Relaxed structures from a DFT study of interstitial H in ScAl7N8 (Cm)

They can include metastable forms and reference structures, such as a clean host or a free molecule. Learned potentials proposed many of the starting structures, and made any amorphous part.

A periodic cell (Al28HN32Sc4, charge -1), relaxed in HSE06:
65
Lattice="-5.0116 6.3218 5.4805 5.0116 6.3218 -5.4805 -5.0257 6.3218 -5.484" pbc="T T T"
Al 0.016 11.049 -8.241
N -0.618 9.476 -7.445
Al -2.501 9.469 -7.343
Al -2.441 12.634 -7.301
N -0.527 12.63 -7.28
Al -2.513 15.791 -7.315
Al -4.955 9.343 -5.531
N -2.957 9.502 -5.465
Sc -0.042 9.474 -5.501
N 2.022 9.462 -5.49
N -2.951 12.636 -5.477
Al -4.984 15.803 -5.463
N -3.027 15.784 -5.46
Al -2.461 7.87 -4.558
N -0.573 7.798 -4.502
Al 2.515 7.903 -4.525
N -5.588 10.905 -4.528
Al -2.452 11.075 -4.534
N -0.567 11.14 -4.499
Al -2.446 14.193 -4.521
N -5.579 14.287 -4.533
N -5.593 17.301 -4.52
N -5.674 7.973 -4.421
Al 0.022 4.771 -2.751
Al -4.999 11.004 -2.758
Al -4.993 14.229 -2.761
N -3.097 4.731 -2.741
N 1.944 4.751 -2.733
Al -5.005 7.908 -2.715
N -3.085 7.904 -2.738
Al 0.023 7.875 -2.734
N 1.922 7.877 -2.704
N -3.096 11.025 -2.737
Al 0.03 11.063 -2.74
N -3.091 14.227 -2.727
N -0.681 12.573 -1.961
N -0.587 3.238 -1.876
Al -2.513 6.309 -1.855
N -0.629 6.324 -1.938
N -5.64 9.469 -1.898
N -5.531 12.624 -1.852
Al -2.534 12.62 -1.852
Al -2.464 3.167 -1.838
Al -2.439 9.472 -1.84
N -0.522 9.467 -1.834
Al -7.448 12.64 -1.837
H 0.644 1.588 -0.905
Sc 0.015 0.075 -0.048
N -3.012 6.3 0.005
Sc 0.003 6.271 -0.009
Sc -5.006 9.456 0.031
N -2.938 9.473 -0.015
N -7.922 12.602 -0.002
Al -4.994 12.627 0.008
N -3.048 12.631 0.008
Al -4.969 6.318 0.056
Al -2.447 4.688 0.93
Al -2.438 7.901 0.916
Al -2.444 11.047 0.929
Al -7.472 11.058 0.939
N -5.572 7.799 1.037
N -5.585 11.142 0.97
N -3.015 7.88 2.703
N -3.063 4.738 2.752
Al -4.949 7.876 2.88

A periodic cell (Al28HN32Sc4, charge +1), relaxed in DD-RSH-CAM:
65
Lattice="-5.0116 6.3218 5.4805 5.0116 6.3218 -5.4805 -5.0257 6.3218 -5.484" pbc="T T T"
Al 0.009 11.026 -8.217
N -0.627 9.465 -7.417
Al -2.501 9.462 -7.315
Al -2.421 12.643 -7.302
N -0.51 12.643 -7.297
Sc -5.023 6.321 -5.477
N -2.951 6.321 -5.47
Al 0.044 6.322 -5.459
N 1.99 6.321 -5.457
N -3.03 9.481 -5.463
Sc -0.015 9.483 -5.486
N 2.054 9.482 -5.473
N -2.995 12.643 -5.495
N -3.029 15.805 -5.463
Al -4.982 9.477 -5.442
Al -4.982 15.808 -5.443
N -0.583 7.805 -4.468
Al -2.48 7.895 -4.534
Al 2.56 7.918 -4.538
N -5.601 7.994 -4.493
N -5.594 10.997 -4.517
Al -2.48 11.082 -4.534
N -0.593 11.15 -4.494
Al -2.48 14.203 -4.534
N -5.595 14.288 -4.518
N -5.6 17.291 -4.494
H -0.925 6.303 -3.064
Al 0.095 4.635 -2.743
N -3.092 4.722 -2.718
N 1.958 4.746 -2.71
Al -5.002 7.937 -2.736
N -3.092 7.92 -2.718
N 1.956 7.894 -2.711
Al 0.09 8.002 -2.746
Al -4.985 11.057 -2.742
N -3.08 11.05 -2.724
Al 0.026 11.1 -2.732
Al -4.985 14.228 -2.743
N -3.08 14.235 -2.723
N -0.685 6.32 -2.06
N -5.639 9.499 -1.936
N -0.625 12.642 -1.921
N -0.522 3.142 -1.807
Al -2.446 3.152 -1.819
Al -2.665 6.321 -1.817
Al -7.514 9.5 -1.835
Al -2.446 9.49 -1.819
N -0.522 9.498 -1.808
Al -7.453 12.642 -1.82
N -5.539 12.642 -1.815
Al -2.51 12.642 -1.842
Sc -0.032 6.32 -0.051
Al -4.994 6.321 0.048
N -3.026 6.321 0.03
Sc -5.029 9.483 -0.005
N -2.959 9.482 0.008
Al -2.451 11.045 0.942
Al -7.494 11.069 0.948
Al -2.462 4.72 0.956
N -5.605 7.815 0.987
Al -2.462 7.922 0.956
N -5.595 11.163 1.018
Al -4.985 7.862 2.749
N -3.074 4.756 2.76
N -3.074 7.885 2.76

A periodic cell (Al28HN32Sc4, net moment 1 μB), relaxed in DD-RSH-CAM:
65
Lattice="-5.0116 6.3218 5.4805 5.0116 6.3218 -5.4805 -5.0257 6.3218 -5.484" pbc="T T T"
Al 0.019 11.032 -8.225
N -0.627 9.47 -7.424
Al -2.505 9.479 -7.34
Al -2.444 12.632 -7.31
N -0.53 12.628 -7.306
Al -2.52 15.79 -7.327
H -4.098 7.913 -6.399
Al 0.025 6.307 -5.458
N 1.98 6.307 -5.469
Al -5 9.448 -5.466
N -3.013 9.481 -5.468
Sc -0.017 9.47 -5.489
N 2.049 9.468 -5.486
N -2.96 12.632 -5.486
Al -4.993 15.792 -5.459
N -3.037 15.789 -5.469
N -0.581 7.799 -4.5
Al -2.46 7.87 -4.538
Al 2.536 7.905 -4.535
N -5.627 7.975 -4.479
N -5.603 10.951 -4.507
Al -2.461 11.078 -4.536
N -0.58 11.14 -4.501
Al -2.466 14.194 -4.54
N -5.599 14.295 -4.51
N -5.606 17.281 -4.503
N -3.087 4.718 -2.733
N 1.937 4.745 -2.73
Al 0.024 4.757 -2.744
Al -4.996 7.909 -2.733
N -3.083 7.903 -2.733
Al 0.026 7.868 -2.737
N 1.932 7.875 -2.722
Al -4.994 11.022 -2.746
N -3.086 11.033 -2.733
Al 0.027 11.067 -2.74
Al -4.993 14.231 -2.747
N -3.085 14.224 -2.732
Al -2.514 6.308 -1.851
N -0.629 6.312 -1.937
N -5.646 9.47 -1.931
N -0.645 12.614 -1.945
Al -2.451 3.151 -1.832
N -0.544 3.17 -1.843
Al -2.438 9.471 -1.833
N -0.523 9.468 -1.83
Al -7.448 12.624 -1.836
N -5.538 12.628 -1.834
Al -2.524 12.628 -1.85
Al -4.984 6.311 0.028
N -3.028 6.306 0.008
Sc -0.002 6.3 -0.007
Sc -5.02 9.467 -0.002
N -2.953 9.47 -0.01
N -7.96 12.622 -0.005
Sc -0.015 12.64 -0.009
Al -2.46 4.708 0.937
Al -2.454 7.904 0.922
Al -2.461 11.034 0.938
Al -7.479 11.057 0.942
N -5.594 7.8 0.987
N -5.596 11.139 0.976
N -3.057 7.878 2.735
N -3.073 4.741 2.751
Al -4.99 7.866 2.759

A periodic cell (Al28HN32Sc4, charge -1), relaxed in DD-RSH-CAM:
65
Lattice="-5.0116 6.3218 5.4805 5.0116 6.3218 -5.4805 -5.0257 6.3218 -5.484" pbc="T T T"
Al 0.016 11.047 -8.242
N -0.618 9.476 -7.446
Al -2.5 9.469 -7.343
Al -2.44 12.634 -7.301
N -0.528 12.63 -7.281
Al -2.513 15.791 -7.316
Al -4.957 9.344 -5.529
N -2.956 9.501 -5.465
Sc -0.041 9.474 -5.501
N 2.024 9.462 -5.49
N -2.951 12.635 -5.477
Al -4.985 15.803 -5.461
N -3.026 15.785 -5.46
Al -2.459 7.869 -4.557
N -0.573 7.798 -4.502
Al 2.519 7.903 -4.524
N -5.589 10.907 -4.526
Al -2.45 11.074 -4.534
N -0.568 11.139 -4.499
Al -2.446 14.191 -4.521
N -5.581 14.29 -4.531
N -5.593 17.302 -4.52
N -5.674 7.973 -4.421
Al 0.02 4.771 -2.752
Al -4.999 11.003 -2.758
Al -4.993 14.231 -2.761
N -3.098 4.731 -2.741
N 1.943 4.751 -2.732
Al -5.006 7.909 -2.717
N -3.087 7.903 -2.738
Al 0.023 7.873 -2.735
N 1.921 7.877 -2.705
N -3.096 11.025 -2.737
Al 0.028 11.064 -2.742
N -3.092 14.226 -2.727
N -0.681 12.572 -1.961
N -0.587 3.237 -1.877
Al -2.513 6.309 -1.855
N -0.629 6.324 -1.938
N -5.641 9.469 -1.899
N -5.531 12.625 -1.85
Al -2.533 12.619 -1.853
Al -2.461 3.167 -1.839
Al -2.438 9.472 -1.84
N -0.523 9.466 -1.835
Al -7.446 12.64 -1.836
H 0.638 1.596 -0.909
Sc 0.018 0.076 -0.049
N -3.012 6.301 0.005
Sc 0.004 6.273 -0.008
Sc -5.006 9.457 0.03
N -2.937 9.472 -0.015
N -7.92 12.602 -0.001
Al -4.994 12.626 0.012
N -3.047 12.631 0.008
Al -4.971 6.316 0.057
Al -2.446 4.687 0.93
Al -2.437 7.902 0.918
Al -2.443 11.046 0.93
Al -7.47 11.06 0.939
N -5.573 7.798 1.034
N -5.585 11.142 0.971
N -3.016 7.88 2.704
N -3.065 4.738 2.752
Al -4.95 7.874 2.878

A periodic cell (Al28HN32Sc4, atomic moments summing to 0.7 μB), relaxed in r2SCAN:
65
Lattice="-5.0116 6.3218 5.4805 5.0116 6.3218 -5.4805 -5.0257 6.3218 -5.484" pbc="T T T"
Al 0.021 11.058 -8.229
N -0.628 9.495 -7.433
Al -2.504 9.487 -7.339
Al -2.436 12.66 -7.319
N -0.522 12.659 -7.318
H -4.146 11.072 -6.389
N -2.953 6.332 -5.487
Al 0.03 6.332 -5.452
N 1.984 6.339 -5.474
Al -4.99 9.528 -5.474
N -3.008 9.482 -5.469
Sc -0.02 9.493 -5.489
N 2.052 9.498 -5.487
N -2.94 12.665 -5.488
Al -4.989 15.819 -5.464
N -3.036 15.821 -5.468
N -0.582 7.82 -4.495
Al -2.461 7.886 -4.535
Al 2.553 7.937 -4.545
N -5.602 8.025 -4.507
N -5.634 10.986 -4.471
Al -2.461 11.094 -4.541
N -0.581 11.17 -4.497
Al -2.471 14.232 -4.539
N -5.608 14.336 -4.499
N -5.601 17.311 -4.509
N -3.085 4.739 -2.731
Al 0.03 4.776 -2.709
N 1.962 4.765 -2.749
Al -4.992 7.943 -2.746
N -3.086 7.932 -2.732
Al 0.03 7.901 -2.737
N 1.941 7.901 -2.729
Al -4.993 11.058 -2.73
N -3.082 11.061 -2.733
Al 0.028 11.093 -2.736
N -3.087 14.248 -2.733
Al -4.991 14.251 -2.742
N -0.652 6.355 -1.952
N -5.646 9.496 -1.934
Al -2.512 12.657 -1.852
N -0.63 12.651 -1.943
N -0.546 3.146 -1.847
Al -2.454 3.171 -1.832
Al -2.527 6.337 -1.849
Al -7.529 9.496 -1.846
Al -2.439 9.494 -1.835
N -0.522 9.497 -1.83
Al -7.456 12.654 -1.83
N -5.54 12.657 -1.822
Sc -0.001 0.025 -0.007
Al -4.987 6.336 0.017
N -3.035 6.337 0.011
Sc -0.017 6.322 -0.01
Sc -5.021 9.499 0.002
N -2.947 9.495 -0.012
Al -2.481 4.74 0.945
Al -2.463 7.931 0.936
Al -7.475 11.093 0.942
Al -2.455 11.063 0.918
N -5.601 7.819 0.979
N -5.592 11.169 0.997
Al -4.985 7.885 2.737
N -3.079 4.768 2.76
N -3.075 7.898 2.75
